Relaxed structures: P-3m1 Cs2PtC2(10-10) on I41/amd TiO2(101)

2 cells of Cs2PtC2(10-10) on 3 of TiO2(101), with [1-21-3] along [1-3-1]; the film is strained by +0.7% and −1.5% in the plane and +0.4% along its normal. The learned potential PET-MAD placed the film on the substrate, for up to three pairs of terminations. DFT then relaxed up to 6 Å on each side of the interface, with the rest of the substrate held and the rest of the film rigid, and the same atoms of each slab alone.

The interface (20 C, 20 Cs, 72 O, 10 Pt and 36 Ti atoms), relaxed in r2SCAN+rVV10:
158
Lattice="-5.678 -5.1208 0 5.678 -5.1208 0 0 0 60.48" pbc="T T F"
O -0.004 -9.292 7.536
O -1.897 -4.171 7.536
O 1.888 -4.171 7.536
O -1.895 -7.179 8.169
O 1.89 -7.179 8.169
O -0.002 -2.058 8.169
Ti -0.004 -7.681 8.39
Ti -1.896 -2.56 8.39
Ti 1.889 -2.56 8.39
O -3.788 -5.726 8.94
O -0.003 -5.726 8.94
O 3.782 -5.726 8.94
Ti -1.901 -5.349 8.958
Ti 1.884 -5.349 8.958
Ti -0.009 -0.228 8.958
O -0.002 -8.616 9.899
O -1.895 -3.495 9.899
O 1.891 -3.495 9.899
O -1.894 -5.74 10.997
O 1.891 -5.74 10.997
O -0.001 -0.619 10.997
Ti 0.004 -9.104 11.794
Ti -1.888 -3.983 11.794
Ti 1.897 -3.983 11.794
O -3.785 -3.581 11.92
O 0 -3.581 11.92
O 3.785 -3.581 11.92
O 0 -7.223 12.475
O -1.893 -2.102 12.475
O 1.893 -2.102 12.475
Ti -1.893 -6.856 12.621
Ti 1.893 -6.856 12.621
Ti 0 -1.735 12.621
O 0 -10.133 13.355
O -1.893 -5.012 13.355
O 1.893 -5.012 13.355
O -1.893 -7.189 14.526
O 1.893 -7.189 14.526
O 0 -2.068 14.526
Ti -1.893 -5.345 15.259
Ti 1.893 -5.345 15.259
Ti 0 -0.224 15.259
O -3.785 -4.978 15.405
O 0 -4.978 15.405
O 3.785 -4.978 15.405
O 0 -8.622 15.993
O -1.893 -3.501 15.993
O 1.893 -3.501 15.993
Ti -1.893 -8.255 16.139
Ti 1.893 -8.255 16.139
Ti 0 -3.134 16.139
O -1.893 -6.411 16.872
O 1.893 -6.411 16.872
O 0 -1.291 16.872
O -3.785 -3.467 18.043
O 0 -3.467 18.043
O 3.785 -3.467 18.043
Ti -1.893 -6.744 18.777
Ti 1.893 -6.744 18.777
Ti 0 -1.623 18.777
O -3.785 -6.377 18.923
O 0 -6.377 18.923
O 3.785 -6.377 18.923
O 0 -10.021 19.51
O -1.893 -4.9 19.51
O 1.893 -4.9 19.51
Ti -3.785 -4.533 19.656
Ti 0 -4.533 19.656
Ti 3.785 -4.533 19.656
O -1.893 -7.81 20.389
O 1.893 -7.81 20.389
O 0 -2.69 20.389
O -3.785 -4.866 21.561
O 0 -4.866 21.561
O 3.785 -4.866 21.561
Ti -1.893 -8.143 22.294
Ti 1.893 -8.143 22.294
Ti 0 -3.022 22.294
O -1.893 -2.68 22.445
O 0.001 -7.807 22.452
O 1.892 -2.686 22.451
O -1.893 -6.309 23.005
O 1.891 -6.308 23.007
O 0.001 -1.187 23.006
Ti -3.784 -5.912 23.101
Ti -0.001 -5.911 23.102
Ti 3.785 -5.915 23.088
O -3.775 -4.164 23.96
O -0.011 -4.164 23.961
O 3.784 -4.156 23.956
O -3.78 -6.424 25.028
O -0.007 -6.424 25.03
O 3.786 -6.413 25.001
Ti -3.793 -4.559 25.909
Ti 0.006 -4.559 25.911
Ti 3.785 -4.549 25.891
O -0.003 -9.32 26.028
O 1.894 -4.2 26.029
O -1.893 -4.209 26.07
Ti 0.008 -7.342 26.543
Ti -1.893 -2.223 26.497
Ti 1.883 -2.222 26.54
O 1.895 -7.862 26.741
O -0.003 -2.742 26.744
O -1.894 -7.884 26.814
O -3.78 -5.758 27.415
O -0.008 -5.758 27.418
O 3.784 -5.772 27.389
Cs -1.913 -4.785 29.595
Cs 3.735 -4.474 29.931
C 0.932 -9.192 31.73
C 0.883 -7.928 31.722
C 0.871 -4.071 31.737
C 0.919 -2.807 31.714
Pt 0.947 -0.879 31.741
Pt 0.856 -6 31.754
Cs -1.934 -2.412 33.227
Cs -1.939 -7.433 33.319
Cs -4.779 -4.568 34.974
Cs 0.913 -4.571 34.978
C -1.802 -7.926 36.581
Pt -1.884 -5.988 36.581
Pt 3.794 -5.988 36.581
C -1.959 -4.054 36.581
C 3.719 -4.054 36.581
C -1.802 -2.805 36.581
Cs 0.995 -7.435 38.219
Cs 0.995 -2.314 38.219
Cs -1.905 -4.561 39.848
Cs 3.772 -4.561 39.848
C 0.88 -9.175 41.481
C 1.037 -7.926 41.481
Pt 0.955 -5.988 41.481
C 0.88 -4.054 41.481
C 1.037 -2.805 41.481
Pt 0.955 -0.868 41.481
Cs -1.844 -7.435 43.119
Cs -1.844 -2.314 43.119
Cs -4.744 -4.561 44.749
Cs 0.934 -4.561 44.749
C -1.802 -7.926 46.382
Pt -1.884 -5.988 46.382
Pt 3.794 -5.988 46.382
C -1.959 -4.054 46.382
C 3.719 -4.054 46.382
C -1.802 -2.805 46.382
Cs 0.995 -7.435 48.02
Cs 0.995 -2.314 48.02
Cs -1.84 -4.581 49.591
Cs 3.838 -4.581 49.591
C 1.005 -8.82 51.281
C 1.001 -7.557 51.258
Pt -4.68 -5.627 51.298
Pt 0.998 -5.627 51.298
C 1.004 -3.699 51.281
C 1.001 -2.437 51.258
Cs -1.827 -7.57 52.86
Cs -1.827 -2.449 52.86

The strained slab of P-3m1 Cs2PtC2(10-10) alone (20 C, 20 Cs and 10 Pt atoms), relaxed in r2SCAN+rVV10:
50
Lattice="-5.678 -5.1208 0 5.678 -5.1208 0 0 0 35.84" pbc="T T F"
Cs -1.939 -4.502 6.611
Cs 3.73 -4.496 6.66
C 0.88 -8.182 8.135
C -4.751 -4.316 8.137
C 0.919 -3.061 8.118
Pt 0.951 -1.128 8.112
Pt 0.846 -6.249 8.154
C 0.869 -4.315 8.158
Cs -1.935 -7.404 9.834
Cs -1.922 -2.289 9.808
Cs -4.748 -4.569 11.378
Cs 0.929 -4.574 11.388
C -1.769 -7.885 13.021
Pt -1.85 -5.948 13.021
Pt 3.828 -5.948 13.021
C -1.925 -4.013 13.021
C 3.753 -4.013 13.021
C -1.768 -2.764 13.021
Cs 1.029 -7.394 14.659
Cs 1.029 -2.273 14.659
Cs -1.872 -4.52 16.288
Cs 3.806 -4.52 16.288
C 0.914 -9.134 17.921
C 1.071 -7.885 17.921
Pt -4.689 -5.948 17.921
Pt 0.989 -5.948 17.921
C 0.914 -4.013 17.921
C 1.07 -2.764 17.921
Cs -1.81 -7.394 19.56
Cs -1.81 -2.273 19.56
Cs -4.711 -4.52 21.189
Cs 0.967 -4.52 21.189
C -1.769 -7.885 22.822
Pt -1.85 -5.948 22.822
Pt 3.828 -5.948 22.822
C -1.925 -4.013 22.822
C 3.753 -4.013 22.822
C -1.768 -2.764 22.822
Cs 1.029 -7.394 24.46
Cs 1.029 -2.273 24.46
Cs -1.806 -4.54 26.031
Cs 3.872 -4.54 26.031
C 1.038 -8.779 27.721
C 1.035 -7.517 27.698
Pt -4.646 -5.586 27.738
Pt 1.032 -5.586 27.738
C 1.038 -3.658 27.721
C 1.035 -2.396 27.698
Cs -1.793 -7.53 29.3
Cs -1.793 -2.409 29.3
